Relaxed structures: ZrPt6Ag

The Zr and Ag atoms of ZrPt6Ag were arranged in different patterns on the sites that they share. All patterns used one cell of 24 atoms with 6 of these sites, and the atoms and the lattice relaxed.

ZrPt6Ag (Cmmm), P4/mmm order, relaxed in r2SCAN (VASP):
{"group": "Cmmm", "cell": {"a": 5.655, "b": 5.67, "c": 7.977}, "sites": [["Ag", "2d", 0, 0, 0.5], ["Pt", "2b", 0, 0.5, 0], ["Pt", "2c", 0, 0.5, 0.5], ["Pt", "8m", 0.25, 0.25, 0.248], ["Zr", "2a", 0, 0, 0]]}

ZrPt6Ag (Cmmm), P4/mmm order, relaxed in PBEsol (VASP):
{"group": "Cmmm", "cell": {"a": 5.608, "b": 5.622, "c": 7.924}, "sites": [["Ag", "2d", 0, 0, 0.5], ["Pt", "2b", 0, 0.5, 0], ["Pt", "2c", 0, 0.5, 0.5], ["Pt", "8m", 0.25, 0.25, 0.2486], ["Zr", "2a", 0, 0, 0]]}

ZrPt6Ag (Cmmm), Cmmm order, relaxed in PBEsol (VASP):
{"group": "Cmmm", "cell": {"a": 5.621, "b": 16.84, "c": 7.931}, "sites": [["Ag", "2a", 0, 0, 0], ["Ag", "4j", 0, 0.3337, 0.5], ["Pt", "2b", 0, 0.5, 0], ["Pt", "2c", 0, 0.5, 0.5], ["Pt", "4i", 0, 0.1672, 0], ["Pt", "4j", 0, 0.1651, 0.5], ["Pt", "8m", 0.25, 0.25, 0.2488], ["Pt", "16r", 0.2494, 0.0831, 0.2498], ["Zr", "2d", 0, 0, 0.5], ["Zr", "4i", 0, 0.331, 0]]}

ZrPt6Ag (Amm2), relaxed in PBEsol (VASP):
{"group": "Amm2", "cell": {"a": 7.922, "b": 5.619, "c": 16.85}, "sites": [["Ag", "2a", 0, 0, 0.6674], ["Ag", "2b", 0.5, 0, 0.332], ["Ag", "2b", 0.5, 0, 0.6674], ["Pt", "2a", 0, 0, 0.1664], ["Pt", "2a", 0, 0, 0.498], ["Pt", "2a", 0, 0, 0.8344], ["Pt", "2b", 0.5, 0, 0.1666], ["Pt", "2b", 0.5, 0, 0.5006], ["Pt", "2b", 0.5, 0, 0.8346], ["Pt", "8f", 0.2487, 0.2498, 0.2501], ["Pt", "8f", 0.2496, 0.2496, 0.0829], ["Pt", "8f", 0.2503, 0.2499, 0.9169], ["Zr", "2a", 0, 0, 0.3313], ["Zr", "2a", 0, 0, 0.9993], ["Zr", "2b", 0.5, 0, 0.0027]]}
